Relaxed structures from a DFT study of the aqueous cleavage of the B-O bond of [B(OH)F2-OSiH3]⁻ (a cluster model of borosilicate glass) by HF2⁻; 3 further explicit waters

They can include metastable forms and fragments. Learned potentials proposed many of the starting structures.

The reactants' complex (1 B, 4 F, 11 H, 5 O and 1 Si atoms, charge -2, singlet), relaxed in B3LYP-D4 in a continuum of water:
22
pbc="F F F"
O 1.446 0.87 0.544
B 0.953 0.979 -0.796
F 0.307 2.273 -1.018
F 2.064 0.935 -1.689
O -0.019 -0.063 -1.142
Si -1.196 0.012 -2.288
F -0.503 0.55 2.41
F -1.123 -1.661 2.444
O -1.759 2.444 0.941
O 0.182 -2.509 0.173
O 2.762 -1.548 0.874
H 0.728 0.765 1.205
H -0.673 0.532 -3.578
H -1.694 -1.371 -2.489
H -2.332 0.867 -1.863
H -0.841 -0.622 2.434
H -1.373 1.746 1.517
H -1.127 2.495 0.202
H 0.125 -1.664 -0.329
H -0.306 -2.314 1
H 1.966 -2.084 0.671
H 2.41 -0.632 0.776

The products' complex (1 B, 4 F, 11 H, 5 O and 1 Si atoms, charge -2, singlet), relaxed in B3LYP-D4 in a continuum of water:
22
pbc="F F F"
O 0.859 1.003 -0.316
B 0.024 1.386 -1.412
F 0.646 1.152 -2.682
F -0.282 2.763 -1.313
O -0.388 1.059 1.995
Si -2.039 1.026 1.993
F -1.221 0.663 -1.422
F 1.619 -1.535 -0.19
O 1.12 -1.366 2.419
O 2.288 -1.221 -2.73
O -0.899 -2.103 -0.795
H 1.151 0.056 -0.335
H -2.567 -0.241 1.427
H -2.603 2.161 1.219
H -2.464 1.137 3.409
H 0.085 1.082 1.105
H 1.341 -1.473 1.461
H 0.578 -0.553 2.434
H 1.785 -0.405 -2.894
H 2.093 -1.41 -1.778
H -1.179 -1.204 -1.042
H 0.052 -1.974 -0.554

An intermediate (1 B, 4 F, 11 H, 5 O and 1 Si atoms, charge -2, singlet), relaxed in B3LYP-D4 in a continuum of water:
22
pbc="F F F"
O 0.885 1.809 -0.762
B 1.238 1.278 -1.922
F 0.623 1.64 -3.065
F 2.223 0.372 -2.069
O -0.731 -1.847 0.249
Si -1.073 -1.958 -1.356
F 2.021 1.102 1.251
F -1.936 -0.166 1.614
O -1.952 1.769 -0.185
O 1.958 -1.558 1.014
O -0.003 1.006 3.024
H 1.404 1.492 0.101
H -0.406 -3.179 -1.868
H -0.564 -0.787 -2.117
H -2.537 -2.055 -1.594
H -1.238 -1.159 0.82
H -1.979 1.053 0.498
H -1.005 1.846 -0.408
H 1.022 -1.701 0.756
H 2.027 -0.578 1.115
H 0.75 1.055 2.39
H -0.727 0.565 2.516

An intermediate (1 B, 4 F, 11 H, 5 O and 1 Si atoms, charge -2, singlet), relaxed in B3LYP-D4 in a continuum of water:
22
pbc="F F F"
O -1.697 0.125 -0.387
B -2.642 0.662 -1.101
F -3.821 1.137 -0.597
F -2.579 0.828 -2.46
O 0.296 -0.907 -1.627
Si 0.832 -0.126 -2.975
F 1.124 -0.07 2.521
F 2.247 0.232 4.55
O -1.472 -0.871 2.171
O 0.289 1.814 0.744
O 1.99 -1.641 0.486
H 1.756 0.101 3.665
H 2.208 -0.609 -3.245
H -0.018 -0.422 -4.159
H 0.855 1.346 -2.775
H -0.515 -0.51 -1.147
H -1.629 -0.509 1.267
H -0.546 -0.613 2.366
H -0.428 1.299 0.318
H 1.409 -1.382 -0.262
H 0.647 1.193 1.415
H 1.694 -1.077 1.234
